Relaxed structures: Fd-3m C(111) on P63/mmc MoSe2(0001)

7 cells of C(111) on 4 of MoSe2(0001), with [3-1-2] along [11-20]; the film is strained by −0.6% and −0.6% in the plane and +0.2% along its normal. The learned potential PET-MAD placed the film on the substrate, for up to three pairs of terminations. DFT then relaxed up to 6 Å on each side of the interface, with the rest of the substrate held and the rest of the film rigid, and the same atoms of each slab alone.

The interface (C98H7Mo16Se32), relaxed in r2SCAN+rVV10:
153
Lattice="6.6199 0 0 -3.31 5.733 0 0 0 53.76" pbc="T T F"
Se 1.66 0.955 6.894
Se 4.97 0.955 6.894
Se 0.005 3.822 6.894
Se 3.315 3.822 6.894
Mo 0.003 1.91 8.549
Mo 3.313 1.91 8.549
Mo -1.652 4.777 8.549
Mo 1.658 4.777 8.549
Se 1.657 0.954 10.197
Se 4.967 0.954 10.197
Se 0.002 3.821 10.197
Se 3.312 3.821 10.197
Se 0 1.911 13.482
Se 3.31 1.911 13.482
Se -1.655 4.777 13.482
Se 1.655 4.777 13.482
Mo 1.655 0.956 15.142
Mo 4.965 0.956 15.142
Mo 0 3.822 15.142
Mo 3.31 3.822 15.142
Se 0 1.911 16.801
Se 3.31 1.911 16.801
Se -1.655 4.777 16.801
Se 1.655 4.777 16.801
Se 1.655 0.956 20.045
Se 4.965 0.956 20.045
Se 0 3.822 20.045
Se 3.31 3.822 20.045
Mo 0 1.911 21.705
Mo 3.31 1.911 21.705
Mo -1.655 4.777 21.705
Mo 1.655 4.777 21.705
Se 1.655 0.956 23.364
Se 4.965 0.956 23.364
Se 0 3.822 23.364
Se 3.31 3.822 23.364
Se 0.002 1.905 26.641
Se -1.688 4.774 26.643
Se 1.642 4.803 26.641
Se 3.295 1.915 26.67
Mo 1.639 0.931 28.311
Mo 4.977 0.977 28.31
Mo -0.014 3.826 28.287
Mo 3.267 3.842 28.309
Se 0.013 1.937 29.979
Se 3.294 1.916 29.961
Se -1.669 4.747 29.976
Se 1.609 4.798 29.978
C 5.194 0.269 32.234
C 0.913 1.099 32.235
C 3.292 1.92 32.17
C -0.953 2.724 32.22
C 1.408 3.576 32.222
C 3.772 4.392 32.234
C -0.508 5.195 32.222
C 3.766 0.541 32.592
C -0.491 1.369 32.64
C 1.861 2.202 32.592
C 4.251 3.019 32.592
C -0.019 3.831 32.635
C 2.352 4.652 32.64
C -1.912 5.472 32.64
C 3.759 0.554 34.221
C -0.489 1.375 34.236
C 1.879 2.196 34.221
C 4.237 3.004 34.221
C -0.018 3.829 34.228
C 2.345 4.652 34.237
C -1.908 5.464 34.237
C 6.603 0.009 34.735
C 2.346 0.829 34.727
C 4.707 1.644 34.727
C 0.458 2.467 34.729
C 2.821 3.284 34.727
C -1.436 4.098 34.728
C 0.924 4.921 34.729
C 6.602 0.009 36.279
C 2.346 0.828 36.279
C 4.71 1.647 36.279
C 0.455 2.466 36.279
C 2.819 3.285 36.279
C -1.437 4.104 36.279
C 0.928 4.923 36.279
C 5.183 0.282 36.793
C 0.928 1.101 36.793
C 3.292 1.92 36.793
C -0.964 2.739 36.793
C 1.4 3.558 36.793
C 3.765 4.377 36.793
C -0.491 5.196 36.793
C 5.183 0.282 38.337
C 0.928 1.101 38.337
C 3.292 1.92 38.337
C -0.964 2.739 38.337
C 1.4 3.558 38.337
C 3.765 4.377 38.337
C -0.491 5.196 38.337
C 3.765 0.555 38.852
C -0.491 1.374 38.852
C 1.873 2.193 38.852
C 4.238 3.012 38.852
C -0.018 3.831 38.852
C 2.346 4.65 38.852
C -1.91 5.469 38.852
C 3.765 0.555 40.396
C -0.491 1.374 40.396
C 1.873 2.193 40.396
C 4.238 3.012 40.396
C -0.018 3.831 40.396
C 2.346 4.65 40.396
C -1.91 5.469 40.396
C 6.602 0.009 40.911
C 2.346 0.828 40.911
C 4.71 1.647 40.911
C 0.455 2.466 40.911
C 2.819 3.285 40.911
C -1.437 4.104 40.911
C 0.928 4.923 40.911
C 6.602 0.008 42.448
C 2.347 0.827 42.448
C 4.711 1.646 42.448
C 0.455 2.465 42.448
C 2.819 3.284 42.448
C -1.436 4.103 42.448
C 0.928 4.922 42.448
C 5.184 0.282 42.961
C 0.929 1.101 42.961
C 3.293 1.92 42.961
C -0.963 2.739 42.961
C 1.402 3.558 42.961
C 3.766 4.377 42.961
C -0.49 5.196 42.961
C 5.184 0.282 44.504
C 0.929 1.101 44.504
C 3.293 1.92 44.504
C -0.963 2.739 44.504
C 1.402 3.558 44.504
C 3.766 4.377 44.504
C -0.49 5.196 44.504
C 3.765 0.555 44.989
C -0.49 1.374 44.989
C 1.874 2.193 44.989
C 4.238 3.012 44.989
C -0.018 3.831 44.989
C 2.347 4.65 44.989
C -1.909 5.469 44.989
H 3.767 0.556 46.088
H -0.489 1.375 46.088
H 1.875 2.194 46.088
H 4.239 3.013 46.088
H -0.016 3.832 46.088
H 2.348 4.651 46.088
H -1.908 5.47 46.088

The strained slab of Fd-3m C(111) alone (C98H7), relaxed in r2SCAN+rVV10:
105
Lattice="6.6199 0 0 -3.31 5.733 0 0 0 28" pbc="T T F"
C 5.166 0.287 7.172
C 0.91 1.105 7.175
C 3.274 1.924 7.176
C -0.981 2.744 7.175
C 1.384 3.563 7.176
C 3.748 4.382 7.175
C -0.508 5.2 7.174
C 3.748 0.559 7.439
C -0.508 1.378 7.439
C 1.856 2.197 7.442
C 4.22 3.017 7.44
C -0.035 3.835 7.441
C 2.329 4.655 7.44
C -1.926 5.473 7.439
C 3.748 0.558 9.132
C -0.51 1.373 9.132
C 1.854 2.196 9.131
C 4.222 3.016 9.131
C -0.036 3.832 9.131
C 2.325 4.651 9.132
C -1.927 5.474 9.132
C 6.583 0.008 9.614
C 2.329 0.832 9.614
C 4.692 1.651 9.614
C 0.435 2.466 9.614
C 2.802 3.286 9.613
C -1.453 4.109 9.614
C 0.908 4.925 9.614
C 6.586 0.012 11.172
C 2.33 0.831 11.172
C 4.694 1.65 11.172
C 0.438 2.469 11.172
C 2.803 3.288 11.172
C -1.453 4.107 11.172
C 0.911 4.926 11.172
C 5.167 0.285 11.687
C 0.911 1.104 11.687
C 3.276 1.923 11.687
C -0.98 2.742 11.687
C 1.384 3.561 11.687
C 3.748 4.38 11.687
C -0.507 5.199 11.687
C 5.167 0.285 13.231
C 0.911 1.104 13.231
C 3.276 1.923 13.231
C -0.98 2.742 13.231
C 1.384 3.561 13.231
C 3.748 4.38 13.231
C -0.507 5.199 13.231
C 3.748 0.558 13.745
C -0.507 1.377 13.745
C 1.857 2.196 13.745
C 4.221 3.015 13.745
C -0.034 3.834 13.745
C 2.33 4.653 13.745
C -1.926 5.472 13.745
C 3.748 0.558 15.29
C -0.507 1.377 15.29
C 1.857 2.196 15.29
C 4.221 3.015 15.29
C -0.034 3.834 15.29
C 2.33 4.653 15.29
C -1.926 5.472 15.29
C 6.586 0.012 15.804
C 2.33 0.831 15.804
C 4.694 1.65 15.804
C 0.438 2.469 15.804
C 2.803 3.288 15.804
C -1.453 4.107 15.804
C 0.911 4.926 15.804
C 6.586 0.011 17.341
C 2.33 0.83 17.341
C 4.695 1.649 17.341
C 0.439 2.468 17.341
C 2.803 3.287 17.341
C -1.452 4.106 17.341
C 0.912 4.925 17.341
C 5.168 0.285 17.855
C 0.912 1.104 17.855
C 3.277 1.923 17.855
C -0.979 2.742 17.855
C 1.385 3.561 17.855
C 3.75 4.38 17.855
C -0.506 5.199 17.855
C 5.168 0.285 19.397
C 0.913 1.104 19.397
C 3.277 1.923 19.397
C -0.979 2.742 19.397
C 1.385 3.561 19.397
C 3.75 4.38 19.397
C -0.506 5.199 19.397
C 3.749 0.558 19.882
C -0.507 1.377 19.882
C 1.858 2.196 19.882
C 4.222 3.015 19.882
C -0.034 3.834 19.882
C 2.33 4.653 19.882
C -1.925 5.472 19.882
H 3.75 0.559 20.982
H -0.505 1.378 20.982
H 1.859 2.197 20.982
H 4.223 3.016 20.982
H -0.032 3.835 20.982
H 2.332 4.654 20.982
H -1.924 5.473 20.982
